Relaxed structures from a DFT study of CH3OH adsorbed on Ru(0001) precovered with 11.8 O per nm²

They can include metastable forms and reference structures, such as a clean host or a free molecule. Learned potentials proposed many of the starting structures, and made any amorphous part.

A slab (CH4O13Ru64), relaxed in rev-vdW-DF2 with the first 32 atoms held:
82
Lattice="10.8425 0 0 -5.4212 9.3898 0 0 0 25" pbc="T T F"
Ru 0 1.565 6
Ru 2.711 1.565 6
Ru 5.421 1.565 6
Ru 8.132 1.565 6
Ru -1.355 3.912 6
Ru 1.355 3.912 6
Ru 4.066 3.912 6
Ru 6.777 3.912 6
Ru -2.711 6.26 6
Ru 0 6.26 6
Ru 2.711 6.26 6
Ru 5.421 6.26 6
Ru -4.066 8.607 6
Ru -1.355 8.607 6
Ru 1.355 8.607 6
Ru 4.066 8.607 6
Ru 1.355 0.783 8.138
Ru 4.066 0.783 8.138
Ru 6.777 0.783 8.138
Ru 9.487 0.783 8.138
Ru 0 3.13 8.138
Ru 2.711 3.13 8.138
Ru 5.421 3.13 8.138
Ru 8.132 3.13 8.138
Ru -1.355 5.477 8.138
Ru 1.355 5.477 8.138
Ru 4.066 5.477 8.138
Ru 6.777 5.477 8.138
Ru -2.711 7.825 8.138
Ru 0 7.825 8.138
Ru 2.711 7.825 8.138
Ru 5.421 7.825 8.138
Ru -0.008 1.585 10.256
Ru 2.706 1.569 10.311
Ru 5.413 1.585 10.257
Ru 8.124 1.569 10.312
Ru -1.341 3.905 10.255
Ru 1.334 3.911 10.257
Ru 4.081 3.903 10.254
Ru 6.756 3.911 10.259
Ru -2.72 6.279 10.26
Ru -0.005 6.264 10.313
Ru 2.701 6.28 10.258
Ru 5.416 6.265 10.312
Ru -4.055 8.598 10.26
Ru -1.376 8.604 10.257
Ru 1.369 8.599 10.254
Ru 4.048 8.604 10.262
Ru 1.373 0.797 12.42
Ru 4.045 0.795 12.429
Ru 6.793 0.79 12.425
Ru 9.466 0.801 12.428
Ru 2.71 3.109 12.422
Ru 8.137 3.109 12.425
Ru -1.335 5.485 12.426
Ru 1.334 5.492 12.432
Ru 4.083 5.484 12.414
Ru 6.754 5.49 12.432
Ru 0.002 7.806 12.427
Ru 5.422 7.798 12.442
Ru -0.004 3.134 12.461
Ru 5.418 3.133 12.462
Ru -2.711 7.829 12.46
Ru 2.706 7.829 12.461
O 0.003 1.558 13.66
O 5.424 1.556 13.658
O -1.362 3.918 13.668
O 1.364 3.917 13.659
O 4.052 3.915 13.658
O 6.791 3.91 13.655
O -2.703 6.251 13.658
O 2.716 6.253 13.666
O -4.066 8.627 13.659
O -1.345 8.611 13.66
O 1.348 8.612 13.667
O 4.065 8.627 13.661
O 5.292 6.292 15.18
H 4.341 6.448 15.325
H -3.744 6.809 15.973
H 5.852 8.082 16.137
C 6.039 6.997 16.182
H 5.796 6.618 17.187

A slab (CH4O13Ru64), relaxed in rev-vdW-DF2 with the first 32 atoms held:
82
Lattice="10.8425 0 0 -5.4212 9.3898 0 0 0 25" pbc="T T F"
Ru 0 1.565 6
Ru 2.711 1.565 6
Ru 5.421 1.565 6
Ru 8.132 1.565 6
Ru -1.355 3.912 6
Ru 1.355 3.912 6
Ru 4.066 3.912 6
Ru 6.777 3.912 6
Ru -2.711 6.26 6
Ru 0 6.26 6
Ru 2.711 6.26 6
Ru 5.421 6.26 6
Ru -4.066 8.607 6
Ru -1.355 8.607 6
Ru 1.355 8.607 6
Ru 4.066 8.607 6
Ru 1.355 0.783 8.138
Ru 4.066 0.783 8.138
Ru 6.777 0.783 8.138
Ru 9.487 0.783 8.138
Ru 0 3.13 8.138
Ru 2.711 3.13 8.138
Ru 5.421 3.13 8.138
Ru 8.132 3.13 8.138
Ru -1.355 5.477 8.138
Ru 1.355 5.477 8.138
Ru 4.066 5.477 8.138
Ru 6.777 5.477 8.138
Ru -2.711 7.825 8.138
Ru 0 7.825 8.138
Ru 2.711 7.825 8.138
Ru 5.421 7.825 8.138
Ru 2.686 1.566 10.239
Ru -2.703 6.266 10.248
Ru 1.354 8.61 10.249
Ru 0.007 1.558 10.261
Ru 5.43 1.574 10.272
Ru 8.122 1.568 10.293
Ru -1.364 3.918 10.255
Ru 1.353 3.909 10.277
Ru 4.066 3.913 10.251
Ru 6.779 3.911 10.29
Ru -0.013 6.26 10.258
Ru 2.714 6.266 10.284
Ru 5.415 6.269 10.263
Ru -4.077 8.618 10.268
Ru -1.37 8.608 10.279
Ru 4.062 8.605 10.261
Ru -0.024 7.793 12.332
Ru 4.057 0.763 12.412
Ru 0.032 3.159 12.382
Ru 2.681 3.165 12.4
Ru -1.305 5.535 12.393
Ru 1.347 5.468 12.351
Ru 4.017 5.489 12.404
Ru -2.649 7.828 12.411
Ru 2.702 7.774 12.412
Ru 1.371 0.802 12.46
Ru 6.749 0.752 12.491
Ru 9.48 0.776 12.496
Ru 5.428 3.134 12.518
Ru 8.14 3.136 12.521
Ru 6.79 5.477 12.509
Ru 5.389 7.812 12.48
O 2.724 1.6 13.65
O -3.998 8.6 13.648
O 5.365 1.487 13.694
O 8.124 1.542 13.707
O 0.041 1.64 13.668
O 6.792 3.927 13.738
O -1.2 4.019 13.674
O 3.955 3.973 13.667
O 5.346 6.247 13.679
O -2.575 6.329 13.688
O 1.264 8.439 13.651
O 4.009 8.549 13.702
O 1.088 5.522 14.547
H 0.371 4.896 14.782
H 2.809 6.342 15.319
C 2.103 5.549 15.589
H 2.625 4.585 15.651
H 1.611 5.798 16.538

A slab (CH4O13Ru64), relaxed in rev-vdW-DF2 with the first 32 atoms held:
82
Lattice="10.8425 0 0 -5.4212 9.3898 0 0 0 25" pbc="T T F"
Ru 0 1.565 6
Ru 2.711 1.565 6
Ru 5.421 1.565 6
Ru 8.132 1.565 6
Ru -1.355 3.912 6
Ru 1.355 3.912 6
Ru 4.066 3.912 6
Ru 6.777 3.912 6
Ru -2.711 6.26 6
Ru 0 6.26 6
Ru 2.711 6.26 6
Ru 5.421 6.26 6
Ru -4.066 8.607 6
Ru -1.355 8.607 6
Ru 1.355 8.607 6
Ru 4.066 8.607 6
Ru 1.355 0.783 8.138
Ru 4.066 0.783 8.138
Ru 6.777 0.783 8.138
Ru 9.487 0.783 8.138
Ru 0 3.13 8.138
Ru 2.711 3.13 8.138
Ru 5.421 3.13 8.138
Ru 8.132 3.13 8.138
Ru -1.355 5.477 8.138
Ru 1.355 5.477 8.138
Ru 4.066 5.477 8.138
Ru 6.777 5.477 8.138
Ru -2.711 7.825 8.138
Ru 0 7.825 8.138
Ru 2.711 7.825 8.138
Ru 5.421 7.825 8.138
Ru 2.692 1.56 10.246
Ru 5.43 1.563 10.249
Ru -1.364 3.932 10.248
Ru 4.056 3.918 10.226
Ru -2.703 6.254 10.241
Ru 5.411 6.271 10.249
Ru 1.345 8.62 10.25
Ru 0.01 1.558 10.268
Ru 8.119 1.562 10.272
Ru 1.344 3.928 10.308
Ru 6.773 3.91 10.315
Ru -0.015 6.253 10.265
Ru 2.695 6.257 10.319
Ru -4.081 8.622 10.27
Ru -1.363 8.61 10.304
Ru 4.071 8.608 10.258
Ru 4.073 0.759 12.427
Ru 0.016 3.129 12.414
Ru 5.45 3.131 12.433
Ru 8.112 3.148 12.42
Ru 2.705 3.152 12.384
Ru 6.785 5.45 12.412
Ru -1.39 5.472 12.439
Ru 4.054 5.462 12.372
Ru -2.688 7.826 12.417
Ru -0.005 7.849 12.379
Ru 2.735 7.81 12.419
Ru 1.378 0.802 12.468
Ru 6.747 0.793 12.467
Ru 9.5 0.771 12.513
Ru 1.443 5.44 12.526
Ru 5.394 7.813 12.489
O 2.74 1.599 13.649
O -1.344 3.91 13.649
O 0 6.291 13.582
O 1.335 8.559 13.649
O 0.051 1.623 13.694
O 5.399 1.568 13.686
O 8.094 1.618 13.67
O 4.045 3.941 13.661
O 5.392 6.182 13.651
O -2.718 6.269 13.675
O 4.026 8.545 13.732
O -4.007 8.604 13.663
H 2.767 4.551 14.746
O 1.918 5.053 14.732
H 2.871 6.775 15.5
H 1.08 6.7 15.644
C 2.007 6.126 15.708
H 2.097 5.669 16.703

A slab (CH4O13Ru64), relaxed in rev-vdW-DF2 with the first 32 atoms held:
82
Lattice="10.8425 0 0 -5.4212 9.3898 0 0 0 25" pbc="T T F"
Ru 0 1.565 6
Ru 2.711 1.565 6
Ru 5.421 1.565 6
Ru 8.132 1.565 6
Ru -1.355 3.912 6
Ru 1.355 3.912 6
Ru 4.066 3.912 6
Ru 6.777 3.912 6
Ru -2.711 6.26 6
Ru 0 6.26 6
Ru 2.711 6.26 6
Ru 5.421 6.26 6
Ru -4.066 8.607 6
Ru -1.355 8.607 6
Ru 1.355 8.607 6
Ru 4.066 8.607 6
Ru 1.355 0.783 8.138
Ru 4.066 0.783 8.138
Ru 6.777 0.783 8.138
Ru 9.487 0.783 8.138
Ru 0 3.13 8.138
Ru 2.711 3.13 8.138
Ru 5.421 3.13 8.138
Ru 8.132 3.13 8.138
Ru -1.355 5.477 8.138
Ru 1.355 5.477 8.138
Ru 4.066 5.477 8.138
Ru 6.777 5.477 8.138
Ru -2.711 7.825 8.138
Ru 0 7.825 8.138
Ru 2.711 7.825 8.138
Ru 5.421 7.825 8.138
Ru 2.696 1.575 10.246
Ru 4.053 3.915 10.233
Ru -1.358 8.597 10.246
Ru 1.349 8.603 10.233
Ru 0.001 1.562 10.262
Ru 5.42 1.571 10.322
Ru 8.137 1.571 10.269
Ru -1.363 3.914 10.252
Ru 1.359 3.909 10.285
Ru 6.784 3.917 10.271
Ru -2.715 6.271 10.261
Ru -0.009 6.272 10.284
Ru 2.712 6.266 10.287
Ru 5.416 6.267 10.263
Ru -4.073 8.611 10.286
Ru 4.068 8.608 10.266
Ru 4.094 0.802 12.403
Ru 6.759 0.797 12.427
Ru 5.426 3.106 12.427
Ru 0.037 3.16 12.397
Ru 2.702 3.151 12.39
Ru -1.315 5.496 12.395
Ru 1.343 5.476 12.368
Ru 4.028 5.486 12.404
Ru 0.009 7.813 12.387
Ru 2.699 7.789 12.406
Ru 1.358 0.817 12.48
Ru 9.489 0.784 12.512
Ru 8.118 3.12 12.499
Ru 6.78 5.479 12.508
Ru -2.683 7.815 12.475
Ru 5.388 7.808 12.483
O 4.01 3.928 13.64
O 1.341 8.543 13.639
O 8.072 1.549 13.705
O 2.764 1.627 13.659
O 0.04 1.659 13.697
O 6.736 3.87 13.703
O -1.22 3.992 13.678
O 5.338 6.242 13.69
O -2.612 6.251 13.692
O 4.01 8.544 13.695
O -4.062 8.611 13.669
O -1.28 8.626 13.657
O 1.102 5.522 14.563
H 0.37 4.912 14.795
H 2.853 6.273 15.334
H 2.633 4.51 15.606
C 2.134 5.488 15.588
H 1.661 5.712 16.553

A slab (CH4O13Ru64), relaxed in rev-vdW-DF2 with the first 32 atoms held:
82
Lattice="10.8425 0 0 -5.4212 9.3898 0 0 0 25" pbc="T T F"
Ru 0 1.565 6
Ru 2.711 1.565 6
Ru 5.421 1.565 6
Ru 8.132 1.565 6
Ru -1.355 3.912 6
Ru 1.355 3.912 6
Ru 4.066 3.912 6
Ru 6.777 3.912 6
Ru -2.711 6.26 6
Ru 0 6.26 6
Ru 2.711 6.26 6
Ru 5.421 6.26 6
Ru -4.066 8.607 6
Ru -1.355 8.607 6
Ru 1.355 8.607 6
Ru 4.066 8.607 6
Ru 1.355 0.783 8.138
Ru 4.066 0.783 8.138
Ru 6.777 0.783 8.138
Ru 9.487 0.783 8.138
Ru 0 3.13 8.138
Ru 2.711 3.13 8.138
Ru 5.421 3.13 8.138
Ru 8.132 3.13 8.138
Ru -1.355 5.477 8.138
Ru 1.355 5.477 8.138
Ru 4.066 5.477 8.138
Ru 6.777 5.477 8.138
Ru -2.711 7.825 8.138
Ru 0 7.825 8.138
Ru 2.711 7.825 8.138
Ru 5.421 7.825 8.138
Ru -0.008 1.584 10.258
Ru 2.704 1.569 10.313
Ru 5.413 1.584 10.258
Ru 8.126 1.569 10.313
Ru -1.341 3.903 10.254
Ru 1.335 3.91 10.258
Ru 4.08 3.904 10.255
Ru 6.756 3.91 10.258
Ru -2.719 6.279 10.258
Ru -0.006 6.264 10.312
Ru 2.702 6.279 10.258
Ru 5.415 6.263 10.313
Ru -4.052 8.6 10.255
Ru -1.376 8.605 10.258
Ru 1.37 8.599 10.256
Ru 4.046 8.605 10.258
Ru 1.373 0.791 12.428
Ru 4.045 0.796 12.43
Ru 6.795 0.792 12.427
Ru 9.466 0.795 12.43
Ru 2.712 3.11 12.427
Ru 8.133 3.11 12.425
Ru -1.338 5.486 12.422
Ru 1.335 5.49 12.43
Ru 4.084 5.486 12.427
Ru 6.754 5.49 12.43
Ru 0.003 7.805 12.427
Ru 5.424 7.805 12.427
Ru -0.004 3.133 12.462
Ru 5.417 3.133 12.461
Ru -2.715 7.828 12.461
Ru 2.707 7.827 12.461
O 0.002 1.557 13.658
O 5.423 1.556 13.658
O -1.365 3.918 13.664
O 1.365 3.915 13.66
O 4.058 3.917 13.665
O 6.786 3.917 13.658
O -2.707 6.252 13.668
O 2.716 6.25 13.659
O -4.073 8.612 13.665
O -1.346 8.611 13.656
O 1.35 8.616 13.665
O 4.076 8.611 13.657
H 0.187 6.442 15.136
H -2.136 6.526 15.639
H -0.401 5.005 16.032
C -0.279 6.102 16.087
O -1.502 6.772 16.338
H 0.406 6.352 16.905
